Relaxed structures: Ni13Ga9 with In on 2 of 9 Ga sites

The cell and atoms relaxed within their starting symmetry. The learned potential PET-MAD chose the sites of any additives.

The crystal (Ga7In2Ni13), relaxed in r2SCAN:
22
Lattice="6.3804 0.0174 0.0155 -1.4267 6.2149 0.0264 -2.5053 -3.0465 6.913" pbc="T T T"
Ni 0.029 -0.004 0.097
Ni 4.421 1.631 0.17
Ni 0.406 2.337 1.08
Ni 2.781 5.328 1.231
Ga 2.147 0.515 1.335
Ga -1.444 4.053 1.317
Ni 3.298 2.485 2.247
Ga -0.962 0.794 2.309
Ga 1.376 3.97 2.605
Ni 3.271 0.136 3.434
Ni 1.245 1.617 3.407
Ni -0.824 3.01 3.352
Ni 3.621 4.653 3.513
In 1.051 -0.818 4.26
Ga 3.484 2.397 4.639
Ni -0.996 0.686 4.695
Ga 3.845 -0.924 5.616
In 0.349 2.691 5.614
Ni -0.438 -2.102 5.894
Ni 2.215 0.852 5.86
Ga -0.007 0.103 6.926
Ni -1.937 1.634 6.904
